Relaxed point defects in Sm4Pd2ZnCdO12 (P-1)

Each is one defect in a periodic cell, named by the atoms that it adds and removes. Nearby atoms may have rearranged, and its site needn't be the most stable one. Unless it was free, the lattice is the bulk crystal's, which may come from another functional.

Cd in place of one Pd atom (Cd5O48Pd7Sm16Zn4, charge -1, atomic moments summing to 0.9 μB), relaxed in r2SCAN:
80
Lattice="-10.8663 -0.0115 0.0093 -5.432 -5.8143 -7.8065 5.44 -5.8477 7.8196" pbc="T T T"
O -11.492 -6.103 -5.898
O -6.111 -6.1 -5.919
Sm -13.681 -5.427 -5.771
Sm -8.302 -5.402 -5.788
O -9.176 -7.035 -4.332
O -3.726 -7.022 -4.328
O -4.508 -4.122 -4.328
O -9.804 -4.028 -4.282
Zn -10.851 -5.894 -3.851
Zn -5.469 -5.823 -3.933
Pd -8.15 -2.915 -3.9
Cd -2.718 -2.91 -3.905
O -11.887 -7.713 -3.521
O -6.511 -7.596 -3.505
O -7.207 -4.666 -3.456
O -12.467 -4.847 -3.432
O -8.822 -8.478 -2.055
O -8.824 -2.641 -2.06
Sm -10.992 -9.205 -1.968
Sm -5.537 -9.172 -2.004
O -3.352 -8.495 -2.045
Sm -2.593 -6.261 -1.991
Sm -10.988 -3.393 -2.021
Sm -5.575 -3.37 -2.003
O -3.452 -2.588 -1.959
Sm -8.005 -6.265 -1.95
O -10.172 -5.592 -1.865
O -4.817 -5.595 -1.909
O -0.928 -7.518 -0.551
O -6.369 -1.694 -0.556
O -7.025 -10.617 -0.522
O -1.627 -10.64 -0.498
O -6.356 -7.531 -0.532
O -7.047 -4.777 -0.472
O -1.629 -4.783 -0.482
O -0.888 -1.719 -0.539
Cd -8.154 -8.787 -0.01
Cd -2.698 -8.764 0.02
Pd -5.43 -5.839 0.009
Pd 0.003 -5.834 0.005
Cd -8.163 -2.915 -0.002
Cd -2.707 -2.892 0.028
Pd -5.434 -0.008 0.003
Pd -0.001 -0.002 -0.002
O -9.233 -6.896 0.501
O -3.814 -6.902 0.49
O -3.837 -1.062 0.541
O -9.235 -1.039 0.516
O -9.973 -9.959 0.556
O -4.492 -9.985 0.575
O -9.933 -4.161 0.571
O -4.505 -4.148 0.55
O -6.044 -6.085 1.927
O -0.689 -6.087 1.885
O -7.41 -9.092 1.978
Sm -5.287 -8.31 2.021
Sm 0.128 -8.285 2.039
Sm -8.268 -5.419 2.009
Sm -2.856 -5.414 1.969
Sm -5.324 -2.507 2.023
Sm 0.131 -2.474 1.987
O -2.037 -9.038 2.079
O -7.509 -3.184 2.063
O -2.039 -3.201 2.073
O -3.654 -7.013 3.475
O 1.606 -6.832 3.452
O -4.35 -4.083 3.523
O 1.027 -3.966 3.539
Zn -0.01 -5.785 3.87
Pd -2.714 -2.932 3.912
Pd 2.719 -2.926 3.908
Zn -5.391 -5.855 3.951
O -1.056 -7.651 4.301
O -6.353 -7.557 4.345
O -7.135 -4.658 4.346
O -1.685 -4.644 4.351
Sm -2.559 -6.277 5.808
Sm 2.819 -6.252 5.789
O -4.751 -5.579 5.937
O 0.631 -5.576 5.917

Zn in place of one O atom (Cd4O47Pd8Sm16Zn5, charge +2), loosely relaxed in r2SCAN:
80
Lattice="-10.8663 -0.0115 0.0093 -5.432 -5.8143 -7.8065 5.44 -5.8477 7.8196" pbc="T T T"
Pd -16.187 -5.806 -7.76
O -11.34 -6.027 -5.894
O -6.019 -5.948 -5.865
Sm -8.287 -5.405 -5.77
Sm -13.535 -5.322 -5.72
O -9.148 -7.066 -4.353
O -3.662 -6.986 -4.357
O -4.422 -3.964 -4.288
O -9.794 -4.031 -4.241
Zn -5.392 -5.774 -3.925
Pd -8.181 -2.929 -3.861
Zn -10.801 -5.936 -3.799
O -11.88 -7.745 -3.618
O -6.479 -7.652 -3.561
O -12.432 -4.84 -3.531
O -7.162 -4.642 -3.429
Sm -10.949 -9.193 -2.064
O -8.797 -8.483 -2.065
O -3.315 -8.506 -2.097
Sm -2.59 -6.265 -2.081
Sm -11.037 -3.416 -2.115
O -3.636 -2.401 -2.073
Sm -5.494 -9.2 -2.01
Sm -7.954 -6.311 -2.037
O -4.865 -5.669 -1.953
O -8.84 -2.637 -2.024
O -10.087 -5.572 -1.816
Sm -5.668 -3.51 -1.836
O -0.907 -7.517 -0.687
O -1.56 -4.753 -0.664
O -6.344 -7.589 -0.521
O -6.936 -10.607 -0.405
O -1.45 -10.503 -0.376
O -0.801 -1.754 -0.422
O -6.318 -1.744 -0.435
O -7.164 -4.92 -0.342
Cd -8.148 -8.711 0.025
Cd -2.668 -8.721 -0.029
Pd -5.445 -5.904 -0.028
Pd -0.02 -5.874 0.005
Cd -8.278 -3.005 0.006
Cd -2.661 -2.99 0.009
Pd -5.327 -0.033 0.014
O -3.813 -6.921 0.365
O -4.544 -4.147 0.443
O -4.39 -10.014 0.536
O -3.654 -1.066 0.465
O -9.107 -1.002 0.501
O -9.813 -10.005 0.558
O -9.388 -6.974 0.787
O -9.977 -4.282 0.818
O -0.922 -6.291 1.76
Sm -0.001 -8.52 1.924
O -5.896 -6.123 1.93
Sm -5.3 -8.423 1.972
Sm -8.099 -5.462 1.988
Sm -3.157 -5.499 1.965
O -7.488 -3.252 2.023
Sm -5.342 -2.476 1.967
Sm 0.202 -2.306 1.959
O -2.174 -9.033 2.086
O -7.505 -8.885 2.122
O -1.883 -3.437 2.111
Zn -0.458 -4.985 2.993
O -3.801 -7.127 3.46
O -4.38 -4.084 3.503
O 1.022 -3.974 3.562
Pd 2.548 -8.532 3.902
Pd -8.129 -2.963 3.876
Pd -2.698 -2.975 3.898
Zn -5.43 -5.928 3.993
O -7.199 -4.732 4.321
O -1.077 -7.657 4.446
O -6.627 -7.525 4.417
O -1.719 -4.647 4.449
Zn 0.641 -6.903 4.641
O -4.78 -5.619 5.928
O 0.821 -5.558 5.941
Sm -2.558 -6.274 5.966
Sm 3.097 -6.225 6.087

Zn in place of one O atom (Cd4O47Pd8Sm16Zn5, charge +4), loosely relaxed in r2SCAN:
80
Lattice="-10.8663 -0.0115 0.0093 -5.432 -5.8143 -7.8065 5.44 -5.8477 7.8196" pbc="T T T"
Pd -5.412 -5.797 -7.76
Pd -10.79 -5.793 -7.71
O -11.478 -6.149 -5.858
O -5.955 -6.006 -5.846
Sm -13.654 -5.425 -5.836
Sm -8.209 -5.43 -5.757
O -3.676 -7.065 -4.447
O -9.119 -7.068 -4.294
O -4.32 -4.096 -4.269
O -9.793 -4.007 -4.116
Zn -5.351 -5.953 -3.922
Zn -10.846 -5.876 -3.899
Pd -8.133 -2.909 -3.861
Pd -2.685 -3.015 -3.81
O -6.476 -7.65 -3.499
O -11.939 -7.636 -3.49
O -12.507 -4.679 -3.475
O -7.159 -4.678 -3.477
O -3.375 -8.521 -2.152
O -3.645 -2.285 -2.219
Sm -8.05 -6.316 -2.056
Sm -10.957 -9.121 -1.971
O -8.76 -8.561 -2.024
Sm -2.578 -6.332 -1.992
O -4.833 -5.75 -1.952
Sm -5.607 -3.634 -2.004
O -8.721 -2.562 -2.017
Sm -5.57 -9.094 -1.899
O -10.273 -5.711 -1.916
Sm -10.854 -3.417 -1.927
O -6.253 -1.565 -0.836
O -1.648 -4.793 -0.556
O -0.985 -7.587 -0.488
O -6.426 -7.531 -0.486
O -6.982 -10.59 -0.39
O -7.139 -4.879 -0.423
O -0.867 -1.753 -0.417
O -1.613 -10.608 -0.243
Cd -2.823 -8.828 -0.057
Cd -2.722 -2.93 -0.054
Pd -5.451 -5.896 -0.023
Pd -0.049 -5.882 -0.014
Cd -7.972 -2.825 -0.026
Cd -8.143 -8.716 0.112
O -3.832 -6.937 0.356
O -9.92 -4.16 0.379
O -4.54 -4.136 0.403
O -9.151 -0.996 0.363
O -9.899 -9.979 0.479
O -3.774 -1.109 0.587
O -9.376 -6.972 0.738
O -4.474 -10.031 0.787
O -0.803 -6.206 1.809
Sm -8.119 -5.347 1.78
Sm 0.21 -2.415 1.807
Sm -0.068 -8.476 1.933
O -5.94 -6.101 1.93
Sm -3.036 -5.488 1.878
O -7.371 -3.168 2
Sm -5.198 -2.509 2.043
O -2.225 -9.015 2.067
O -1.899 -3.384 2.106
O -7.451 -9.062 2.179
Sm -5.268 -8.368 2.151
Zn -0.386 -5.042 3.189
O 1.237 -4.115 3.204
O -3.683 -7.014 3.537
O -4.298 -4.113 3.513
Pd -8.1 -2.95 3.834
Zn -5.442 -5.815 3.886
Pd -2.657 -2.978 3.921
O -0.849 -7.843 4.133
O -7.109 -4.654 4.334
O -6.515 -7.66 4.383
O -1.64 -4.622 4.535
Zn 0.162 -6.768 5.241
Sm 3.174 -6.193 5.945
Sm -2.833 -6.118 5.935
O -5.039 -5.609 5.903
O 0.944 -5.368 6.118

Zn in place of one O atom (Cd4O47Pd8Sm16Zn5, charge +3, atomic moments summing to 0.9 μB), loosely relaxed in r2SCAN:
80
Lattice="-10.8663 -0.0115 0.0093 -5.432 -5.8143 -7.8065 5.44 -5.8477 7.8196" pbc="T T T"
Pd -5.407 -5.799 -7.756
Pd -10.789 -5.795 -7.715
O -11.484 -6.153 -5.873
O -5.972 -6.023 -5.848
Sm -13.644 -5.383 -5.781
Sm -8.218 -5.421 -5.75
O -3.681 -7.071 -4.443
O -9.124 -7.067 -4.293
O -4.362 -4.066 -4.282
O -9.79 -4.007 -4.127
Zn -10.864 -5.875 -3.895
Zn -5.352 -5.939 -3.929
Pd -8.139 -2.906 -3.861
Pd -2.745 -2.891 -3.869
O -11.922 -7.674 -3.504
O -6.474 -7.653 -3.507
O -12.491 -4.757 -3.455
O -7.167 -4.677 -3.474
O -3.65 -2.29 -2.165
O -3.366 -8.523 -2.149
Sm -8.045 -6.311 -2.052
Sm -10.953 -9.128 -1.966
O -8.759 -8.561 -2.031
Sm -2.561 -6.319 -2.016
O -4.826 -5.753 -1.956
Sm -5.588 -3.635 -2.013
Sm -10.909 -3.443 -1.967
O -8.76 -2.569 -2.022
Sm -5.565 -9.094 -1.901
O -10.246 -5.715 -1.897
O -6.259 -1.574 -0.83
O -0.98 -7.582 -0.499
O -6.428 -7.526 -0.499
O -1.652 -4.798 -0.542
O -6.963 -10.584 -0.423
O -7.134 -4.874 -0.422
O -0.854 -1.76 -0.425
O -1.616 -10.622 -0.251
Cd -2.808 -8.824 -0.052
Cd -2.725 -2.928 -0.059
Pd -5.449 -5.894 -0.025
Pd -0.043 -5.882 -0.009
Cd -7.999 -2.835 -0.035
Cd -8.149 -8.723 0.101
O -3.845 -6.953 0.376
O -9.921 -4.164 0.397
O -4.539 -4.14 0.413
O -9.135 -0.978 0.385
O -9.911 -9.976 0.489
O -3.78 -1.115 0.608
O -9.368 -6.965 0.721
O -4.47 -10.03 0.782
O -0.804 -6.205 1.814
Sm -8.121 -5.366 1.795
Sm 0.211 -2.42 1.811
O -5.938 -6.091 1.924
Sm -3.035 -5.486 1.873
Sm -0.041 -8.465 1.961
O -7.382 -3.182 1.994
Sm -5.211 -2.512 2.048
O -7.44 -9.039 2.143
O -2.203 -9.013 2.071
Sm -5.287 -8.365 2.147
O -1.901 -3.38 2.101
Zn -0.379 -5.067 3.208
O 1.23 -4.122 3.214
O -3.675 -7.007 3.537
O -4.297 -4.119 3.51
Pd -8.099 -2.961 3.836
Zn -5.438 -5.828 3.891
Pd -2.659 -2.978 3.915
O -0.868 -7.812 4.152
O -7.109 -4.66 4.331
O -6.502 -7.622 4.361
O -1.642 -4.619 4.532
Zn 0.199 -6.782 5.259
Sm 3.181 -6.214 5.935
Sm -2.815 -6.136 5.935
O -5.017 -5.603 5.914
O 0.96 -5.36 6.119

Zn in place of one Sm atom (Cd4O48Pd8Sm15Zn5, charge -1), relaxed in r2SCAN:
80
Lattice="-10.8663 -0.0115 0.0093 -5.432 -5.8143 -7.8065 5.44 -5.8477 7.8196" pbc="T T T"
O -11.548 -6.097 -5.918
O -6.053 -5.998 -5.869
Zn -13.483 -5.712 -5.793
Sm -8.283 -5.408 -5.792
O -3.638 -6.929 -4.434
O -9.166 -7.021 -4.297
O -9.827 -4.042 -4.279
O -4.514 -3.942 -4.144
Zn -5.356 -5.771 -3.958
Pd -13.567 -8.709 -3.923
Zn -10.946 -5.795 -3.906
Pd -2.754 -2.996 -3.889
O -11.918 -7.602 -3.512
O -6.484 -7.59 -3.525
O -7.188 -4.624 -3.418
O -12.558 -4.608 -3.257
O -3.382 -8.445 -2.083
O -3.421 -2.568 -2.061
Sm -10.956 -9.152 -1.981
Sm -5.567 -9.153 -2.024
O -8.751 -8.543 -2.031
Sm -5.608 -3.359 -1.996
O -8.82 -2.603 -2.034
Sm -8.04 -6.293 -1.924
Sm -2.633 -6.235 -1.948
O -10.26 -5.599 -1.905
O -4.862 -5.608 -1.88
Sm -10.959 -3.369 -1.942
O -6.928 -10.538 -0.657
O -0.998 -7.477 -0.563
O -6.383 -1.642 -0.615
O -1.775 -10.772 -0.376
O -6.403 -7.576 -0.449
O -7.118 -4.79 -0.402
O -1.686 -4.825 -0.355
O -0.768 -1.778 -0.36
Pd -0.007 -11.601 0.034
Cd -2.725 -8.782 -0.002
Pd -5.474 -5.859 0.043
Pd -0.003 -5.837 0
Cd -2.729 -2.891 -0.023
Cd -8.159 -2.79 0.049
Cd -8.192 -8.926 0.124
O -10.252 -9.742 0.283
O -9.198 -6.893 0.391
O -3.844 -6.911 0.499
O -9.938 -4.115 0.508
O -9.094 -0.754 0.503
O -4.496 -9.991 0.608
O -4.525 -4.156 0.552
O -3.882 -1.105 0.581
O -0.575 -6.108 1.931
Sm -8.313 -5.395 1.924
Sm -5.416 -8.392 2.039
Sm 0.109 -8.343 2.037
O -6.117 -6.143 1.955
Sm -2.802 -5.432 1.961
Sm -5.279 -2.491 2.041
Sm 0.112 -2.418 1.968
O -7.561 -9.464 2.143
O -2.068 -9.021 2.089
O -7.455 -3.203 2.057
O -2.052 -3.169 2.05
O 1.742 -7.071 3.389
O -3.755 -7.032 3.449
O -4.336 -4.072 3.522
O 1.082 -4.018 3.46
Pd -2.739 -8.744 3.929
Zn -5.438 -5.852 3.882
Zn 0.038 -5.846 3.919
Pd -2.695 -2.93 3.905
O -6.503 -7.72 4.301
O -1.105 -7.598 4.318
O -1.684 -4.661 4.294
O -7.135 -4.621 4.365
Sm 2.866 -6.253 5.75
Sm -2.628 -6.207 5.818
O -4.897 -5.62 5.888
O 0.7 -5.564 5.879
Pd 0.006 -5.841 7.802

Zn in place of one Pd atom (Cd4O48Pd7Sm16Zn5, charge -1, atomic moments summing to 0.9 μB), relaxed in r2SCAN:
80
Lattice="-10.8663 -0.0115 0.0093 -5.432 -5.8143 -7.8065 5.44 -5.8477 7.8196" pbc="T T T"
O -11.486 -6.079 -5.897
O -6.104 -6.094 -5.911
Sm -8.305 -5.398 -5.808
Sm -13.685 -5.389 -5.74
O -9.174 -7.031 -4.344
O -3.725 -7.013 -4.319
O -4.414 -4.076 -4.259
O -9.8 -4.027 -4.305
Zn -10.865 -5.866 -3.867
Zn -5.465 -5.793 -3.936
Pd -8.15 -2.916 -3.9
Zn -2.718 -2.91 -3.906
O -11.893 -7.694 -3.541
O -6.51 -7.6 -3.49
O -12.503 -4.772 -3.487
O -7.18 -4.649 -3.444
O -8.832 -8.474 -2.054
Sm -11.048 -3.379 -2.061
O -3.3 -2.693 -2.068
O -8.869 -2.627 -2.073
Sm -11.01 -9.205 -1.986
Sm -5.523 -9.176 -1.991
O -3.34 -8.485 -2.038
Sm -8.011 -6.255 -1.958
Sm -2.593 -6.238 -2.018
Sm -5.498 -3.362 -2.009
O -10.189 -5.572 -1.879
O -4.825 -5.61 -1.908
O -0.936 -7.498 -0.594
O -0.9 -1.703 -0.564
O -7.031 -10.609 -0.492
O -1.625 -10.638 -0.514
O -6.363 -7.541 -0.502
O -7.04 -4.776 -0.485
O -1.621 -4.782 -0.493
O -6.36 -1.709 -0.542
Cd -8.165 -8.785 0.001
Cd -2.681 -8.746 0.042
Pd -5.43 -5.839 0.009
Pd 0.003 -5.834 0.005
Cd -8.18 -2.933 -0.024
Cd -2.696 -2.894 0.017
Pd -5.434 -0.008 0.003
Pd -0.001 -0.003 -0.001
O -9.241 -6.897 0.511
O -3.821 -6.903 0.503
O -4.498 -4.137 0.52
O -3.83 -1.07 0.51
O -9.236 -1.042 0.533
O -9.961 -9.976 0.583
O -4.502 -9.969 0.561
O -9.925 -4.181 0.614
O -6.036 -6.069 1.927
O -0.673 -6.106 1.897
Sm -5.363 -8.316 2.028
Sm -8.269 -5.442 2.036
Sm -2.851 -5.424 1.977
Sm -5.337 -2.504 2.009
Sm 0.149 -2.475 2.006
O -1.992 -9.052 2.091
O -7.561 -8.986 2.086
Sm 0.187 -8.299 2.079
O -7.521 -3.194 2.057
O -2.03 -3.205 2.073
O -3.681 -7.031 3.463
O 1.642 -6.907 3.505
O -4.351 -4.079 3.51
O 1.032 -3.985 3.56
Zn 0.004 -5.813 3.885
Pd -2.714 -2.932 3.913
Pd 2.719 -2.926 3.909
Zn -5.396 -5.887 3.955
O -1.061 -7.651 4.324
O -6.447 -7.603 4.277
O -7.136 -4.666 4.337
O -1.688 -4.648 4.362
Sm -2.557 -6.281 5.826
Sm 2.824 -6.29 5.758
O -4.757 -5.585 5.93
O 0.625 -5.601 5.914

Pd in place of one O atom (Cd4O47Pd9Sm16Zn4, charge +2), loosely relaxed in r2SCAN:
80
Lattice="-10.8663 -0.0115 0.0093 -5.432 -5.8143 -7.8065 5.44 -5.8477 7.8196" pbc="T T T"
O -6.032 -6.032 -5.888
O -11.466 -5.895 -5.882
Sm -13.721 -5.381 -5.8
Sm -8.221 -5.359 -5.813
O -9.121 -6.952 -4.347
O -3.706 -7.041 -4.349
O -9.771 -4.032 -4.346
O -4.362 -4.022 -4.295
Pd -8.156 -8.716 -3.924
Zn -5.432 -5.854 -3.895
Zn -10.864 -5.738 -3.895
Pd -2.737 -2.923 -3.884
O -6.467 -7.655 -3.587
O -11.951 -7.601 -3.582
O -7.14 -4.639 -3.498
O -12.59 -4.636 -3.435
O -3.333 -8.537 -2.101
O -8.801 -8.445 -2.079
Sm -5.582 -3.391 -2.068
O -8.899 -2.578 -2.096
Sm -10.973 -9.154 -2.042
Sm -5.541 -9.141 -2.033
Sm -2.613 -6.283 -2.041
Sm -8.053 -6.241 -2.005
O -4.783 -5.604 -2.002
O -3.398 -2.661 -2.014
O -10.303 -5.612 -1.948
Sm -11.039 -3.406 -1.891
O -1.559 -10.598 -0.583
O -6.419 -7.526 -0.612
O -7.026 -4.737 -0.578
O -0.908 -7.543 -0.533
O -6.278 -1.723 -0.472
O -0.936 -1.661 -0.539
O -7.004 -10.579 -0.445
O -1.744 -4.871 -0.4
Cd -8.158 -2.926 -0.05
Pd -10.826 -11.657 0.033
Pd -5.39 -11.625 0.009
Cd -8.155 -8.754 -0.015
Cd -2.686 -8.755 -0.022
Pd -10.884 -5.857 -0.036
Pd -5.493 -5.885 0.001
Cd -2.763 -2.926 0.036
O -9.213 -6.845 0.358
O -4.473 -9.942 0.513
O -10.022 -4.103 0.457
O -9.22 -1.053 0.516
O -3.767 -1.01 0.477
O -9.885 -9.995 0.595
O -3.91 -6.975 0.573
O -4.576 -4.367 0.919
O -0.433 -6.08 1.925
Sm -5.293 -8.39 1.974
Sm 0.158 -8.355 1.989
Sm -2.642 -5.541 1.957
Sm -8.558 -5.387 1.968
O -2.066 -3.259 2.045
O -7.49 -3.194 2
Sm 0.094 -2.442 1.983
Sm -5.322 -2.221 1.996
O -7.515 -8.955 2.087
O -2.021 -8.974 2.065
Pd -5.728 -5.004 2.43
O -3.7 -7.083 3.4
O 1.695 -7.057 3.477
O 1.043 -4.05 3.475
O -4.507 -3.801 3.654
Pd -8.138 -2.959 3.845
Pd -2.71 -8.757 3.911
Zn -0.009 -5.869 3.956
O -7.12 -4.814 4.108
O -1.077 -7.617 4.324
O -1.755 -4.672 4.325
O -6.492 -7.726 4.358
Zn -5.166 -6.362 4.425
Sm 2.803 -6.27 5.809
Sm -2.436 -6.264 5.909
O 0.601 -5.596 5.885
O -4.639 -5.523 6.012

Pd in place of one O atom (Cd4O47Pd9Sm16Zn4, charge +4), loosely relaxed in r2SCAN:
80
Lattice="-10.8663 -0.0115 0.0093 -5.432 -5.8143 -7.8065 5.44 -5.8477 7.8196" pbc="T T T"
Pd -16.254 -5.819 -7.742
O -11.475 -5.74 -5.928
Sm -8.148 -5.378 -5.86
O -5.973 -6.026 -5.836
Sm -13.754 -5.325 -5.796
O -9.164 -7.074 -4.481
O -3.705 -7.023 -4.353
O -9.714 -4.129 -4.381
O -4.369 -4.034 -4.219
Zn -10.819 -5.786 -3.915
Zn -5.438 -5.847 -3.882
Pd -8.163 -2.95 -3.907
Pd -2.745 -2.9 -3.855
O -11.865 -7.664 -3.688
O -6.572 -7.621 -3.584
O -7.112 -4.655 -3.499
O -12.558 -4.606 -3.479
Sm -5.513 -9.111 -2.061
O -8.846 -8.474 -2.127
O -3.274 -8.486 -2.132
Sm -2.524 -6.258 -2.11
Sm -5.59 -3.317 -2.083
O -8.927 -2.584 -2.108
Sm -10.984 -9.177 -1.987
Sm -8.089 -6.236 -2.048
O -10.349 -5.606 -1.971
O -3.372 -2.671 -1.972
O -4.77 -5.591 -1.902
Sm -11.067 -3.387 -1.872
O -6.985 -4.694 -0.655
O -0.943 -7.53 -0.594
O -6.417 -7.432 -0.646
O -6.983 -10.497 -0.495
O -6.313 -1.658 -0.457
O -1.571 -10.599 -0.445
O -1.781 -4.906 -0.393
O -0.929 -1.687 -0.434
Cd -8.156 -8.722 -0.056
Pd -10.91 -5.866 -0.059
Pd -5.461 -5.815 -0.052
Cd -8.188 -2.961 -0.07
Pd -5.384 -11.543 -0.049
Cd -2.704 -8.671 -0.004
Cd -2.779 -2.967 0.082
O -9.215 -6.828 0.285
O -4.463 -9.879 0.404
O -3.746 -0.954 0.37
O -10.044 -4.121 0.457
O -9.153 -1.045 0.5
O -9.878 -9.98 0.588
O -4.034 -6.961 0.677
O -4.646 -4.258 0.973
Sm -5.354 -2.044 1.796
O -0.385 -6.105 1.923
Sm -5.339 -8.546 2.005
Sm 0.151 -8.395 2.026
Sm -2.65 -5.606 2
Sm -8.71 -5.463 1.992
O -7.44 -3.455 1.963
Sm 0.072 -2.446 1.978
O -2.02 -8.984 2.068
O -7.601 -8.87 2.082
O -2.027 -3.34 2.051
Pd -5.83 -4.583 2.605
O -3.772 -7.218 3.339
O 1.649 -7.063 3.54
O 1.047 -4.015 3.495
O -4.138 -4.56 3.67
Pd -8.125 -2.947 3.83
Pd -2.725 -3.001 3.862
Zn -0.028 -5.883 4.004
O -7.037 -4.657 4.249
O -1.142 -7.591 4.339
O -6.524 -7.67 4.389
Zn -5.109 -6.391 4.414
O -1.644 -4.649 4.385
Sm 2.838 -6.276 5.905
Sm -2.492 -6.223 5.94
O 0.645 -5.566 5.867
O -4.718 -5.557 6.054

Pd in place of one O atom (Cd4O47Pd9Sm16Zn4, charge -2), loosely relaxed in r2SCAN:
80
Lattice="-10.8663 -0.0115 0.0093 -5.432 -5.8143 -7.8065 5.44 -5.8477 7.8196" pbc="T T T"
Pd -16.276 -5.812 -7.778
O -6.247 -6.135 -5.981
O -11.361 -6.023 -5.869
Sm -13.61 -5.389 -5.799
Sm -8.368 -5.372 -5.844
O -9.113 -7.025 -4.419
O -3.866 -6.647 -4.406
O -9.786 -4.064 -4.333
O -4.456 -3.823 -4.196
Zn -5.505 -5.667 -4.033
Zn -10.809 -5.928 -3.85
O -11.915 -7.622 -3.615
O -6.434 -7.622 -3.469
O -12.607 -4.69 -3.537
O -7.149 -4.618 -3.448
Sm -11.025 -9.234 -2.193
Sm -2.806 -6.282 -2.175
O -3.411 -8.524 -2.051
O -8.848 -8.425 -2.111
O -4.911 -5.59 -2.095
O -8.924 -2.545 -2.092
Sm -7.887 -6.276 -1.988
Sm -11.046 -3.513 -1.998
Sm -5.47 -3.416 -1.957
O -3.291 -2.65 -2.032
Sm -5.555 -9.142 -1.931
O -10.15 -5.632 -1.925
O -0.893 -1.57 -0.825
O -1.548 -10.556 -0.575
O -0.867 -7.586 -0.636
O -1.691 -4.862 -0.609
O -6.396 -7.578 -0.39
O -7.119 -4.798 -0.437
O -6.333 -1.737 -0.434
O -7.061 -10.626 -0.347
Cd -8.286 -8.806 -0.054
Pd -0.059 -5.873 -0.068
Pd -5.403 -11.658 0.026
Cd -2.645 -8.694 0
Cd -8.234 -2.951 -0.048
Cd -2.545 -2.872 0.04
Pd -5.457 -5.827 0.082
O -4.469 -4.08 0.448
O -3.734 -1.012 0.362
O -4.489 -9.938 0.475
O -9.319 -6.927 0.49
O -10.096 -4.107 0.51
O -3.835 -6.904 0.55
O -9.266 -1.098 0.588
O -9.916 -10.064 0.786
O -0.682 -6.112 1.868
Sm -8.559 -5.381 1.942
Sm -5.367 -2.473 1.926
O -7.552 -8.958 2.036
Sm -5.34 -8.308 1.973
Sm 0.116 -8.306 2.039
Sm -2.893 -5.388 1.981
O -7.526 -3.258 2.022
O -2.035 -9.045 2.077
O -1.917 -3.239 2.065
Sm 0.243 -2.386 2.169
Pd -5.967 -5.425 2.493
O -3.725 -7.062 3.441
O -4.328 -3.975 3.424
O 1.73 -6.991 3.519
O 1.025 -4.148 3.522
Pd -8.139 -8.763 3.913
Pd -2.723 -8.754 3.919
Zn -0.092 -5.813 3.871
Pd -8.149 -3.018 3.904
Pd -2.682 -2.909 3.875
O -6.33 -7.955 4.171
O -1.057 -7.635 4.336
O -1.728 -4.647 4.4
O -6.721 -5.159 4.462
Zn -5.192 -6.454 4.649
Sm 2.719 -6.221 5.818
Sm -2.354 -6.296 5.897
O 0.481 -5.613 5.884
O -4.456 -5.464 6.123

Pd in place of one O atom (Cd4O47Pd9Sm16Zn4, charge +3, atomic moments summing to 0.9 μB), loosely relaxed in r2SCAN:
80
Lattice="-10.8663 -0.0115 0.0093 -5.432 -5.8143 -7.8065 5.44 -5.8477 7.8196" pbc="T T T"
Pd -16.257 -5.823 -7.74
O -11.479 -5.755 -5.926
Sm -8.157 -5.375 -5.851
O -5.976 -6.026 -5.833
Sm -13.75 -5.318 -5.806
O -9.161 -7.074 -4.478
O -3.685 -7.039 -4.392
O -9.732 -4.111 -4.393
O -4.364 -4.002 -4.274
Zn -10.822 -5.779 -3.902
Zn -5.425 -5.849 -3.887
Pd -8.17 -2.944 -3.912
Pd -2.748 -2.89 -3.865
O -11.863 -7.654 -3.671
O -6.561 -7.624 -3.589
O -12.57 -4.606 -3.482
O -7.134 -4.65 -3.507
O -8.847 -8.474 -2.129
O -3.284 -8.483 -2.135
Sm -2.582 -6.242 -2.104
Sm -5.59 -3.371 -2.077
O -8.933 -2.582 -2.11
Sm -10.983 -9.17 -1.985
Sm -5.515 -9.105 -2.046
Sm -8.052 -6.246 -2.03
O -10.317 -5.6 -1.965
O -4.755 -5.579 -2.019
O -3.385 -2.669 -1.98
Sm -11.072 -3.393 -1.873
O -6.423 -7.476 -0.637
O -0.933 -7.533 -0.579
O -7.021 -4.718 -0.623
O -6.996 -10.526 -0.48
O -6.305 -1.675 -0.457
O -1.577 -10.605 -0.443
O -1.766 -4.884 -0.418
O -0.93 -1.695 -0.426
Cd -8.156 -8.731 -0.056
Pd -10.908 -5.861 -0.056
Cd -8.182 -2.958 -0.069
Pd -5.387 -11.558 -0.045
Cd -2.699 -8.682 -0.015
Pd -5.497 -5.845 0.021
Cd -2.795 -2.971 0.081
O -9.238 -6.851 0.314
O -4.467 -9.888 0.405
O -3.74 -0.956 0.375
O -10.038 -4.12 0.462
O -9.157 -1.043 0.491
O -9.886 -9.978 0.574
O -3.992 -6.978 0.657
O -4.654 -4.267 1.007
Sm -5.354 -2.053 1.806
O -0.414 -6.092 1.921
Sm -5.32 -8.499 1.971
Sm 0.148 -8.371 2.004
Sm -2.679 -5.604 1.99
Sm -8.669 -5.455 1.967
O -7.433 -3.427 1.976
O -2.023 -3.34 2.048
Sm 0.077 -2.45 1.976
O -2.021 -8.984 2.066
O -7.581 -8.857 2.08
Pd -5.82 -4.577 2.646
O -3.77 -7.195 3.353
O 1.661 -7.043 3.524
O 1.064 -4.024 3.482
O -4.116 -4.545 3.696
Pd -8.116 -2.948 3.832
Pd -2.717 -3 3.863
Zn -0.022 -5.88 3.991
O -1.134 -7.601 4.343
O -7.045 -4.661 4.284
O -6.53 -7.664 4.411
Zn -5.127 -6.377 4.415
O -1.628 -4.64 4.399
Sm 2.827 -6.278 5.907
Sm -2.487 -6.233 5.927
O 0.639 -5.568 5.867
O -4.715 -5.558 6.058
